Relaxed structures from a DFT study of these cases:
- the reaction [C5H5N]* + Ru(tmm)(CO)3 → [C5H5N]Ru(tmm)(CO)2* + CO (Ru(tmm)(CO)3 = tricarbonyl(trimethylenemethane)ruthenium) at a full inhibitor layer of pyridine (bound by pyridine → pyridine*; 2.5 per nm²) on bare Ru(0001)
- the reaction Ru(tmm)(CO)3 → Ru(tmm)(CO)2* + CO* (Ru(tmm)(CO)3 = tricarbonyl(trimethylenemethane)ruthenium) at a full inhibitor layer of pyridine (bound by pyridine → pyridine*; 2.5 per nm²) on bare Ru(0001)
- tricarbonyl(trimethylenemethane)ruthenium adsorbed on a full inhibitor layer of pyridine (bound by pyridine → pyridine*; 2.5 per nm²), less one molecule per cell, on bare Ru(0001)
- the reaction Ru(tmm)(CO)3 → Ru(tmm)(CO)2* + CO* (Ru(tmm)(CO)3 = tricarbonyl(trimethylenemethane)ruthenium) at a full inhibitor layer of pyridine (bound by pyridine → pyridine*; 2.5 per nm²), less one molecule per cell, on bare Ru(0001)
- the reaction Ru(tmm)(CO)3 → C7H5O3Ru* + H* (by C-H scission; Ru(tmm)(CO)3 = tricarbonyl(trimethylenemethane)ruthenium) at a full inhibitor layer of pyridine (bound by pyridine → pyridine*; 2.5 per nm²) on bare Ru(0001)
- tricarbonyl(trimethylenemethane)ruthenium adsorbed on a full inhibitor layer of pyridine (bound by pyridine → pyridine*; 2.5 per nm²) on bare Ru(0001)

They can include metastable forms and reference structures, such as a clean host or a free molecule. Learned potentials proposed many of the starting structures, and made any amorphous part.

A slab (C15H15N3Ru100), relaxed in r2SCAN+rVV10 with the first 50 atoms held:
133
Lattice="13.485 0 0 -6.7425 11.6784 0 0 0 22.5" pbc="T T F"
Ru 0 1.557 6
Ru 2.697 1.557 6
Ru 5.394 1.557 6
Ru 8.091 1.557 6
Ru 10.788 1.557 6
Ru -1.349 3.893 6
Ru 1.348 3.893 6
Ru 4.045 3.893 6
Ru 6.742 3.893 6
Ru 9.439 3.893 6
Ru -2.697 6.229 6
Ru 0 6.229 6
Ru 2.697 6.229 6
Ru 5.394 6.229 6
Ru 8.091 6.229 6
Ru -4.046 8.564 6
Ru -1.349 8.564 6
Ru 1.348 8.564 6
Ru 4.045 8.564 6
Ru 6.742 8.564 6
Ru -5.394 10.9 6
Ru -2.697 10.9 6
Ru 0 10.9 6
Ru 2.697 10.9 6
Ru 5.394 10.9 6
Ru 1.348 0.779 8.126
Ru 4.045 0.779 8.126
Ru 6.742 0.779 8.126
Ru 9.439 0.779 8.126
Ru 12.136 0.779 8.126
Ru 0 3.114 8.126
Ru 2.697 3.114 8.126
Ru 5.394 3.114 8.126
Ru 8.091 3.114 8.126
Ru 10.788 3.114 8.126
Ru -1.349 5.45 8.126
Ru 1.348 5.45 8.126
Ru 4.045 5.45 8.126
Ru 6.742 5.45 8.126
Ru 9.439 5.45 8.126
Ru -2.697 7.786 8.126
Ru 0 7.786 8.126
Ru 2.697 7.786 8.126
Ru 5.394 7.786 8.126
Ru 8.091 7.786 8.126
Ru -4.046 10.121 8.126
Ru -1.349 10.121 8.126
Ru 1.348 10.121 8.126
Ru 4.045 10.121 8.126
Ru 6.742 10.121 8.126
Ru 2.701 1.552 10.244
Ru 8.086 1.554 10.25
Ru 10.784 1.558 10.241
Ru -1.358 3.881 10.24
Ru 1.348 3.879 10.239
Ru -2.703 6.22 10.242
Ru 0.005 6.227 10.21
Ru 2.707 6.227 10.246
Ru 5.396 6.22 10.249
Ru -4.044 8.568 10.246
Ru -1.351 8.566 10.245
Ru 1.35 8.571 10.246
Ru 4.051 8.561 10.234
Ru 6.752 8.558 10.244
Ru -2.691 10.895 10.25
Ru 2.689 10.888 10.25
Ru -0.002 1.569 10.257
Ru 5.395 1.556 10.257
Ru 4.046 3.889 10.269
Ru 6.742 3.887 10.26
Ru 9.442 3.887 10.269
Ru 8.089 6.223 10.251
Ru -5.391 10.889 10.263
Ru -0.002 10.901 10.261
Ru 5.392 10.891 10.269
Ru 1.342 0.768 12.279
Ru 4.051 0.813 12.295
Ru 6.743 0.775 12.301
Ru 9.428 0.804 12.287
Ru 12.14 0.757 12.278
Ru 2.733 3.084 12.316
Ru 5.398 3.116 12.309
Ru 8.093 3.112 12.306
Ru 10.751 3.066 12.327
Ru -1.37 5.438 12.333
Ru 1.354 5.44 12.296
Ru 4.067 5.417 12.3
Ru 6.741 5.4 12.301
Ru 9.404 5.419 12.29
Ru -2.671 7.765 12.305
Ru 0.004 7.78 12.265
Ru 2.662 7.765 12.34
Ru 5.411 7.76 12.325
Ru -1.301 10.124 12.312
Ru 1.308 10.136 12.323
Ru 6.753 10.168 12.29
Ru -0.018 3.046 12.419
Ru 8.102 7.77 12.362
Ru -4.061 10.174 12.427
Ru 4.041 10.154 12.363
C -1.271 3.534 14.396
C 1.141 3.853 14.356
N 1.045 5.234 14.362
C -0.24 5.765 14.384
C 3.861 7.222 14.355
C -4.105 7.389 14.398
N -2.79 7.844 14.391
N 5.081 7.877 14.399
C -2.606 9.21 14.354
C 2.6 9.327 14.396
C 5.037 9.258 14.417
C -1.417 4.977 14.464
C 2.606 7.893 14.483
C 8.246 8.244 14.503
H -1.574 9.534 14.55
C -4.99 9.679 14.504
C 3.845 10.03 14.517
C 0.035 2.973 14.564
H 2.151 3.473 14.564
H 3.908 6.156 14.602
C -3.653 10.159 14.56
H 11.351 2.921 14.672
H 9.266 6.34 14.673
H -0.307 6.816 14.672
H 5.969 9.731 14.697
H 1.681 9.858 14.665
H -2.303 5.406 14.912
H 1.768 7.349 14.894
H 7.331 7.854 14.935
H -5.76 10.349 14.868
H 3.874 11.027 14.939
H -3.413 11.14 14.949
H 0.189 1.981 14.968
